Relaxed surfaces of KBa4Sb3O (I4/mcm)

Miller indices refer to the conventional cell with roughly a = 9.0 Å, c = 16.8 Å. A slab's termination, or an adsorbate's site, needn't be the most stable one. Unless it was free, the lattice is the bulk crystal's, which may come from another functional.

A (102) slab (32 Ba, 8 K, 8 O and 24 Sb atoms), relaxed in r2SCAN+rVV10:
72
Lattice="8.8391 0 0 0 24.2174 0 0 0 26.6755" pbc="T T F"
Sb 3.302 6.315 8.151
Sb 5.537 18.424 8.151
Ba 3.038 2.809 8.256
Ba 5.801 14.918 8.256
Ba 1.645 9.73 8.465
Ba 7.194 21.838 8.465
K 8.747 5.868 8.924
K 0.092 17.977 8.924
Ba 7.195 1.642 9.055
O 0.472 11.643 9.087
Sb 4.476 11.796 9.076
Ba 1.644 13.751 9.055
O 8.367 23.752 9.087
Sb 4.363 23.905 9.076
Sb 5.429 4.879 9.499
Sb 3.41 16.987 9.499
Ba 5.611 8.461 9.74
Ba 3.228 20.57 9.74
Ba 7.582 11.701 10.829
Ba 1.257 23.809 10.829
Sb 0.963 3.212 11.017
Sb 7.876 15.321 11.017
Ba 2.971 6.343 11.648
Ba 5.868 18.452 11.648
Sb 8.808 8.424 11.669
Sb 0.031 20.533 11.669
K 4.405 2.411 11.925
O 4.352 8.479 11.857
K 4.434 14.52 11.925
O 4.487 20.588 11.857
Ba 2.953 10.611 12.07
Ba 5.886 22.719 12.07
Sb 7.82 1.729 12.516
Sb 1.02 13.837 12.516
Ba 7.41 5.193 12.756
Ba 1.429 17.302 12.756
Ba 5.848 8.549 13.92
Ba 2.991 20.658 13.92
Sb 5.439 12.014 14.16
Sb 3.4 24.123 14.16
Ba 1.466 3.132 14.606
Ba 7.373 15.241 14.606
O 0.067 5.264 14.818
K 0.015 11.332 14.75
O 8.772 17.372 14.818
K 8.824 23.441 14.75
Sb 4.45 5.319 15.007
Ba 1.449 7.399 15.028
Sb 4.389 17.427 15.007
Ba 7.39 19.508 15.028
Sb 3.457 10.531 15.659
Sb 5.383 22.64 15.659
Ba 5.676 2.042 15.847
Ba 3.163 14.151 15.847
Ba 7.647 5.282 16.935
Ba 1.192 17.391 16.935
Sb 7.83 8.864 17.176
Sb 1.009 20.973 17.176
Sb 8.783 1.947 17.599
O 3.947 2.1 17.589
Ba 6.064 12.101 17.621
Sb 0.056 14.055 17.599
O 4.892 14.209 17.589
Ba 2.776 24.209 17.621
K 4.511 7.875 17.751
K 4.328 19.983 17.751
Ba 2.775 4.013 18.21
Ba 6.064 16.122 18.21
Ba 1.382 10.934 18.419
Ba 7.458 23.043 18.419
Sb 1.117 7.428 18.525
Sb 7.722 19.537 18.525

A (001) slab (16 Ba, 4 K, 4 O and 12 Sb atoms), relaxed in r2SCAN+rVV10:
36
Lattice="8.8391 0 0 0 8.8391 0 0 0 32.3519" pbc="T T F"
K 0 0 6.884
Sb 0.953 3.317 8.118
Sb 7.886 5.523 8.118
Ba 2.886 1.568 10.39
Ba 5.953 7.271 10.39
Ba 7.443 3.104 10.536
Ba 1.397 5.735 10.536
O 4.42 0 11.705
Sb 0 0 12.09
O 0 4.42 12.179
Sb 4.42 4.42 12.17
Ba 5.815 1.371 13.505
Ba 3.024 7.468 13.505
Ba 1.389 3.007 13.722
Ba 7.45 5.832 13.722
Sb 3.397 1.021 16.085
K 4.42 4.42 16.139
Sb 5.442 7.818 16.085
K 0 0 16.213
Sb 7.817 3.399 16.267
Sb 1.022 5.44 16.267
Ba 5.808 1.412 18.63
Ba 3.031 7.427 18.63
Ba 1.396 3.048 18.847
Ba 7.443 5.791 18.847
Sb 0 0 20.182
O 4.42 0 20.172
Sb 4.42 4.42 20.262
O 0 4.42 20.647
Ba 3.023 1.316 21.816
Ba 5.816 7.523 21.816
Ba 7.306 2.851 21.962
Ba 1.534 5.988 21.962
Sb 5.373 1.103 24.234
Sb 3.466 7.736 24.234
K 4.42 4.42 25.468

A (100) slab (40 Ba, 10 K, 10 O and 30 Sb atoms), relaxed in r2SCAN+rVV10 with the first 30 atoms held:
90
Lattice="8.8391 0 0 0 16.5519 0 0 0 36.289" pbc="T T F"
Sb 1.023 0 14.748
Sb 7.816 8.276 14.748
Ba 7.434 2.558 15.13
Ba 1.405 5.718 15.13
Ba 1.405 10.834 15.13
Ba 7.434 13.994 15.13
Ba 3.014 2.558 16.739
Ba 5.825 5.718 16.739
Ba 5.825 10.834 16.739
Ba 3.014 13.994 16.739
Sb 5.442 0 17.122
Sb 3.397 8.276 17.122
K 0 0 18.145
Sb 0 4.138 18.145
O 4.42 4.138 18.145
K 0 8.276 18.145
Sb 0 12.414 18.145
O 4.42 12.414 18.145
Sb 3.397 0 19.167
Sb 5.442 8.276 19.167
Ba 5.825 2.558 19.55
Ba 3.014 5.718 19.55
Ba 3.014 10.834 19.55
Ba 5.825 13.994 19.55
Ba 1.405 2.558 21.159
Ba 7.434 5.718 21.159
Ba 7.434 10.834 21.159
Ba 1.405 13.994 21.159
Sb 7.816 0 21.541
Sb 1.023 8.276 21.541
Ba 2.833 2.743 8.039
Ba 6.006 5.533 8.039
Ba 6.006 11.019 8.039
Ba 2.833 13.809 8.039
Sb 5.069 0 8.111
Sb 3.77 8.276 8.111
K 8.558 0 9.09
K 0.281 8.276 9.09
O 4.42 4.138 9.259
O 4.42 12.414 9.259
Sb 0 4.138 9.467
Sb 0 12.414 9.467
Sb 3.12 0 10.244
Sb 5.719 8.276 10.244
Ba 5.781 2.431 10.671
Ba 3.059 5.845 10.671
Ba 3.059 10.707 10.671
Ba 5.781 14.12 10.671
Ba 1.392 2.568 12.341
Ba 7.447 5.708 12.341
Ba 7.447 10.843 12.341
Ba 1.392 13.984 12.341
Sb 7.804 0 12.685
Sb 1.035 8.276 12.685
K 4.384 0 13.703
Sb 4.42 4.138 13.681
K 4.455 8.276 13.703
Sb 4.42 12.414 13.681
O 0 4.138 13.787
O 0 12.414 13.787
O 0 4.138 22.502
O 0 12.414 22.502
K 4.455 0 22.586
Sb 4.42 4.138 22.608
K 4.384 8.276 22.586
Sb 4.42 12.414 22.608
Sb 1.035 0 23.604
Sb 7.804 8.276 23.604
Ba 7.447 2.568 23.948
Ba 1.392 5.708 23.948
Ba 1.392 10.843 23.948
Ba 7.447 13.984 23.948
Ba 3.059 2.431 25.618
Ba 5.781 5.845 25.618
Ba 5.781 10.707 25.618
Ba 3.059 14.12 25.618
Sb 5.719 0 26.045
Sb 3.12 8.276 26.045
Sb 0 4.138 26.822
Sb 0 12.414 26.822
O 4.42 4.138 27.03
O 4.42 12.414 27.03
K 0.281 0 27.199
K 8.558 8.276 27.199
Sb 3.77 0 28.178
Ba 6.006 2.743 28.25
Ba 2.833 5.533 28.25
Sb 5.069 8.276 28.178
Ba 2.833 11.019 28.25
Ba 6.006 13.809 28.25
